Relaxed structures from a DFT study of SiHN(CH3)2 adsorbed on Ni-terminated δ-Ni2Si(100) (axes b < a < c)

They can include metastable forms and reference structures, such as a clean host or a free molecule. Learned potentials proposed many of the starting structures, and made any amorphous part.

A slab (C2H7NNi48Si25), relaxed in rev-vdW-DF2 with the first 32 atoms held:
83
Lattice="10.2355 0 0 -0.551 10.2207 0 0 0 25" pbc="T T F"
Ni 0.311 1.679 6
Ni 7.85 4.234 6
Ni 5.154 6.789 6
Ni 2.457 9.344 6
Ni 4.737 0.949 6.646
Ni 2.041 3.504 6.646
Ni 9.58 6.059 6.646
Ni 6.883 8.614 6.646
Si 9.008 0.055 6.872
Si 6.311 2.61 6.872
Si 3.615 5.165 6.872
Si 0.918 7.72 6.872
Si 2.542 1.332 7.232
Si -0.155 3.887 7.232
Si 7.384 6.443 7.232
Si 4.687 8.998 7.232
Ni 8.507 2.226 7.459
Ni 5.81 4.782 7.459
Ni 3.114 7.337 7.459
Ni 0.417 9.892 7.459
Ni 6.777 0.401 8.104
Ni 4.081 2.956 8.104
Ni 1.384 5.511 8.104
Ni 8.923 8.067 8.104
Ni 0.762 2.154 8.508
Ni 8.3 4.709 8.508
Ni 5.604 7.264 8.508
Ni 2.907 9.819 8.508
Ni 9.268 0.329 9.154
Ni 6.571 2.884 9.154
Ni 3.874 5.439 9.154
Ni 1.178 7.994 9.154
Si 4.994 1.22 9.295
Si 2.294 3.781 9.346
Si 9.841 6.332 9.348
Si 7.149 8.884 9.343
Si 8.732 2.461 9.787
Si 6.035 5.023 9.788
Si 3.337 7.57 9.792
Si 0.64 10.129 9.788
Ni 2.777 1.578 9.922
Ni 0.077 4.132 9.933
Ni 7.621 6.689 9.93
Ni 4.923 9.241 9.904
Ni 4.476 3.414 10.533
Ni 1.8 5.954 10.54
Ni 9.346 8.508 10.542
Ni 7.2 0.825 10.575
Ni 0.338 1.716 11.043
Ni 7.879 4.27 11.046
Ni 5.194 6.825 11.04
Ni 2.478 9.363 11.059
Ni 4.708 0.908 11.51
Ni 2.032 3.485 11.581
Ni 9.558 6.034 11.575
Ni 6.862 8.601 11.575
Si 6.278 2.596 12.035
Si 2.486 1.319 12.223
Ni 8.489 2.19 12.245
Ni 3.09 7.289 12.24
Si 4.674 8.95 12.21
Ni 0.381 9.858 12.238
Si -0.173 3.868 12.257
Ni 5.763 4.77 12.251
Si 3.532 5.07 12.331
Si 7.363 6.424 12.258
Si 0.854 7.645 12.287
Si 8.384 10.191 12.291
Ni 4.077 2.84 12.921
Ni 1.334 5.471 12.911
Ni 8.887 8.014 12.903
Ni 6.697 0.377 12.97
Si 4.881 1.138 14.066
H 6.493 0.795 14.491
N 4.104 0.197 15.273
H 2.383 1.416 15.292
H 1.508 9.881 15.393
H 3.545 8.32 15.53
H 5.161 9.077 15.541
C 2.742 0.468 15.715
C 4.119 9.209 15.857
H 2.703 0.538 16.816
H 4.082 9.258 16.959

A slab (C2H7NNi48Si25), relaxed in rev-vdW-DF2 with the first 32 atoms held:
83
Lattice="10.2355 0 0 -0.551 10.2207 0 0 0 25" pbc="T T F"
Ni 0.311 1.679 6
Ni 7.85 4.234 6
Ni 5.154 6.789 6
Ni 2.457 9.344 6
Ni 4.737 0.949 6.646
Ni 2.041 3.504 6.646
Ni 9.58 6.059 6.646
Ni 6.883 8.614 6.646
Si 9.008 0.055 6.872
Si 6.311 2.61 6.872
Si 3.615 5.165 6.872
Si 0.918 7.72 6.872
Si 2.542 1.332 7.232
Si -0.155 3.887 7.232
Si 7.384 6.443 7.232
Si 4.687 8.998 7.232
Ni 8.507 2.226 7.459
Ni 5.81 4.782 7.459
Ni 3.114 7.337 7.459
Ni 0.417 9.892 7.459
Ni 6.777 0.401 8.104
Ni 4.081 2.956 8.104
Ni 1.384 5.511 8.104
Ni 8.923 8.067 8.104
Ni 0.762 2.154 8.508
Ni 8.3 4.709 8.508
Ni 5.604 7.264 8.508
Ni 2.907 9.819 8.508
Ni 9.268 0.329 9.154
Ni 6.571 2.884 9.154
Ni 3.874 5.439 9.154
Ni 1.178 7.994 9.154
Si 4.997 1.224 9.349
Si 2.304 3.773 9.345
Si 9.835 6.33 9.312
Si 7.137 8.893 9.344
Si 8.731 2.465 9.787
Si 6.031 5.018 9.793
Si 3.344 7.573 9.788
Si 0.642 10.132 9.781
Ni 2.775 1.578 9.933
Ni 0.078 4.139 9.922
Ni 7.613 6.689 9.912
Ni 4.922 9.247 9.932
Ni 7.198 0.846 10.54
Ni 4.5 3.396 10.541
Ni 1.813 5.932 10.537
Ni 9.316 8.505 10.562
Ni 0.35 1.72 11.032
Ni 5.186 6.836 11.041
Ni 2.499 9.377 11.041
Ni 7.87 4.258 11.059
Ni 9.533 6.034 11.54
Ni 4.715 0.929 11.577
Ni 2.029 3.5 11.58
Ni 6.87 8.589 11.58
Si 0.894 7.681 12.027
Ni 8.476 2.189 12.236
Si -0.156 3.818 12.22
Ni 5.762 4.762 12.235
Si 7.346 6.432 12.225
Ni 3.097 7.291 12.246
Ni 0.384 9.88 12.202
Si 2.525 1.319 12.26
Si 6.244 2.547 12.285
Si 3.521 5.083 12.343
Si 4.668 8.978 12.262
Si 8.375 10.201 12.282
Ni 6.726 0.365 12.902
Ni 4.047 2.908 12.912
Ni 1.259 5.502 12.94
Ni 8.926 8.028 12.98
Si 9.689 6.06 14.091
H 8.603 5.225 14.714
N 9.409 7.662 14.912
H 1.206 8.272 14.852
H 7.399 7.187 15.407
C 0.308 8.435 15.459
H 0.066 9.509 15.457
C 8.233 7.784 15.797
H 7.917 8.838 15.843
H 0.512 8.112 16.495
H 8.482 7.441 16.817

A slab (C2H7NNi48Si25), relaxed in rev-vdW-DF2 with the first 32 atoms held:
83
Lattice="10.2355 0 0 -0.551 10.2207 0 0 0 25" pbc="T T F"
Ni 0.311 1.679 6
Ni 7.85 4.234 6
Ni 5.154 6.789 6
Ni 2.457 9.344 6
Ni 4.737 0.949 6.646
Ni 2.041 3.504 6.646
Ni 9.58 6.059 6.646
Ni 6.883 8.614 6.646
Si 9.008 0.055 6.872
Si 6.311 2.61 6.872
Si 3.615 5.165 6.872
Si 0.918 7.72 6.872
Si 2.542 1.332 7.232
Si -0.155 3.887 7.232
Si 7.384 6.443 7.232
Si 4.687 8.998 7.232
Ni 8.507 2.226 7.459
Ni 5.81 4.782 7.459
Ni 3.114 7.337 7.459
Ni 0.417 9.892 7.459
Ni 6.777 0.401 8.104
Ni 4.081 2.956 8.104
Ni 1.384 5.511 8.104
Ni 8.923 8.067 8.104
Ni 0.762 2.154 8.508
Ni 8.3 4.709 8.508
Ni 5.604 7.264 8.508
Ni 2.907 9.819 8.508
Ni 9.268 0.329 9.154
Ni 6.571 2.884 9.154
Ni 3.874 5.439 9.154
Ni 1.178 7.994 9.154
Si 4.992 1.229 9.343
Si 2.3 3.779 9.348
Si 9.843 6.327 9.346
Si 7.14 8.885 9.294
Si 8.729 2.463 9.788
Si 6.035 5.017 9.788
Si 3.334 7.572 9.792
Si 0.646 10.13 9.788
Ni 2.775 1.581 9.93
Ni 0.077 4.131 9.932
Ni 7.617 6.691 9.921
Ni 4.917 9.246 9.903
Ni 4.498 3.402 10.542
Ni 1.803 5.951 10.54
Ni 9.358 8.486 10.534
Ni 7.177 0.845 10.575
Ni 0.344 1.709 11.047
Ni 7.886 4.262 11.043
Ni 2.49 9.386 11.04
Ni 5.171 6.81 11.059
Ni 6.844 8.582 11.508
Ni 4.725 0.927 11.575
Ni 2.016 3.481 11.575
Ni 9.561 6.049 11.58
Si 8.995 0.021 12.038
Ni 8.471 2.206 12.246
Ni 5.779 4.743 12.239
Si 7.374 6.385 12.221
Ni 3.067 7.31 12.24
Si 4.64 8.981 12.208
Si 2.524 1.31 12.258
Si 6.23 2.531 12.293
Si -0.174 3.868 12.257
Si 3.543 5.096 12.286
Si 0.827 7.632 12.331
Ni 0.408 9.843 12.251
Ni 4.03 2.917 12.903
Ni 1.346 5.459 12.911
Ni 8.807 8.056 12.922
Ni 6.756 0.317 12.971
Si 7.059 8.761 14.065
H 7.176 0.13 14.494
H 7.479 6.282 15.288
N 6.156 7.924 15.261
H 5.745 5.848 15.359
H 4.059 7.787 15.486
H 4.716 9.445 15.522
C 6.504 6.579 15.698
C 4.906 8.41 15.832
H 6.559 6.536 16.8
H 4.942 8.366 16.934

A slab (C2H7NNi48Si25), relaxed in rev-vdW-DF2 with the first 32 atoms held:
83
Lattice="10.2355 0 0 -0.551 10.2207 0 0 0 25" pbc="T T F"
Ni 0.311 1.679 6
Ni 7.85 4.234 6
Ni 5.154 6.789 6
Ni 2.457 9.344 6
Ni 4.737 0.949 6.646
Ni 2.041 3.504 6.646
Ni 9.58 6.059 6.646
Ni 6.883 8.614 6.646
Si 9.008 0.055 6.872
Si 6.311 2.61 6.872
Si 3.615 5.165 6.872
Si 0.918 7.72 6.872
Si 2.542 1.332 7.232
Si -0.155 3.887 7.232
Si 7.384 6.443 7.232
Si 4.687 8.998 7.232
Ni 8.507 2.226 7.459
Ni 5.81 4.782 7.459
Ni 3.114 7.337 7.459
Ni 0.417 9.892 7.459
Ni 6.777 0.401 8.104
Ni 4.081 2.956 8.104
Ni 1.384 5.511 8.104
Ni 8.923 8.067 8.104
Ni 0.762 2.154 8.508
Ni 8.3 4.709 8.508
Ni 5.604 7.264 8.508
Ni 2.907 9.819 8.508
Ni 9.268 0.329 9.154
Ni 6.571 2.884 9.154
Ni 3.874 5.439 9.154
Ni 1.178 7.994 9.154
Si 2.313 3.769 9.345
Si 9.824 6.329 9.274
Si 4.999 1.222 9.354
Si 7.136 8.892 9.363
Si 8.731 2.461 9.793
Si 6.031 5.021 9.795
Si 3.347 7.571 9.786
Si 0.644 10.142 9.78
Ni 2.782 1.58 9.939
Ni 0.088 4.134 9.878
Ni 7.604 6.688 9.932
Ni 4.925 9.244 9.942
Ni 7.195 0.844 10.541
Ni 4.505 3.399 10.543
Ni 9.315 8.525 10.528
Ni 1.829 5.913 10.587
Ni 0.358 1.723 11.035
Ni 2.5 9.384 11.037
Ni 7.867 4.253 11.063
Ni 5.18 6.838 11.054
Ni 9.543 6.023 11.473
Ni 4.723 0.931 11.585
Ni 2.019 3.498 11.588
Ni 6.895 8.573 11.609
Si 0.886 7.689 11.896
Ni 8.491 2.17 12.232
Si -0.177 3.854 12.159
Ni 5.769 4.766 12.236
Ni 0.39 9.884 12.229
Si 2.531 1.32 12.271
Si 6.255 2.548 12.291
Si 3.523 5.097 12.299
Si 7.382 6.419 12.276
Ni 3.09 7.316 12.272
Si 4.681 8.98 12.268
Si 8.389 10.17 12.328
Ni 6.739 0.364 12.909
Ni 4.05 2.921 12.904
Ni 1.262 5.524 12.989
Ni 8.989 7.966 12.953
Si 0.364 7.326 14.342
H 8.838 5.036 14.62
N 0.623 5.618 14.914
H 9.921 3.732 15.199
H 1.383 8.063 15.168
C 9.682 4.805 15.282
H 2.592 5.999 15.606
H 2.044 4.308 15.771
C 1.735 5.362 15.852
H 9.386 5.025 16.323
H 1.417 5.561 16.891

A slab (C2H7NNi48Si25), relaxed in rev-vdW-DF2 with the first 32 atoms held:
83
Lattice="10.2355 0 0 -0.551 10.2207 0 0 0 25" pbc="T T F"
Ni 0.311 1.679 6
Ni 7.85 4.234 6
Ni 5.154 6.789 6
Ni 2.457 9.344 6
Ni 4.737 0.949 6.646
Ni 2.041 3.504 6.646
Ni 9.58 6.059 6.646
Ni 6.883 8.614 6.646
Si 9.008 0.055 6.872
Si 6.311 2.61 6.872
Si 3.615 5.165 6.872
Si 0.918 7.72 6.872
Si 2.542 1.332 7.232
Si -0.155 3.887 7.232
Si 7.384 6.443 7.232
Si 4.687 8.998 7.232
Ni 8.507 2.226 7.459
Ni 5.81 4.782 7.459
Ni 3.114 7.337 7.459
Ni 0.417 9.892 7.459
Ni 6.777 0.401 8.104
Ni 4.081 2.956 8.104
Ni 1.384 5.511 8.104
Ni 8.923 8.067 8.104
Ni 0.762 2.154 8.508
Ni 8.3 4.709 8.508
Ni 5.604 7.264 8.508
Ni 2.907 9.819 8.508
Ni 9.268 0.329 9.154
Ni 6.571 2.884 9.154
Ni 3.874 5.439 9.154
Ni 1.178 7.994 9.154
Si 2.286 3.768 9.258
Si 5.006 1.215 9.352
Si 9.831 6.336 9.361
Si 7.144 8.888 9.353
Si 8.729 2.465 9.796
Si 6.046 5.016 9.784
Si 3.341 7.59 9.782
Si 0.642 10.126 9.795
Ni 2.78 1.571 9.899
Ni 0.068 4.132 9.93
Ni 7.621 6.691 9.942
Ni 4.927 9.248 9.941
Ni 7.2 0.842 10.544
Ni 1.769 5.983 10.524
Ni 9.341 8.511 10.541
Ni 4.527 3.353 10.573
Ni 7.883 4.285 11.048
Ni 5.198 6.838 11.032
Ni 2.505 9.385 11.044
Ni 0.334 1.702 11.068
Ni 2.017 3.473 11.454
Ni 4.709 0.946 11.596
Ni 9.59 6.018 11.607
Ni 6.871 8.598 11.585
Si 3.597 5.158 11.848
Si 2.516 1.316 12.213
Ni 8.463 2.21 12.232
Ni 0.404 9.84 12.232
Si 6.218 2.541 12.324
Si -0.154 3.856 12.273
Ni 5.792 4.762 12.253
Si 7.379 6.426 12.269
Ni 3.091 7.327 12.256
Si 0.852 7.616 12.325
Si 4.676 8.988 12.272
Si 8.403 10.215 12.287
Ni 6.749 0.363 12.905
Ni 1.446 5.402 12.929
Ni 8.888 8.03 12.908
Ni 3.974 2.995 12.972
Si 3.016 4.617 14.267
H 3.592 3.042 14.513
N 3.765 5.317 15.636
H 2.464 6.974 15.578
H 5.214 3.807 15.896
H 4.168 7.373 15.94
H 5.822 5.472 16.093
C 3.362 6.635 16.112
C 4.963 4.802 16.284
H 3.144 6.607 17.193
H 4.815 4.734 17.375
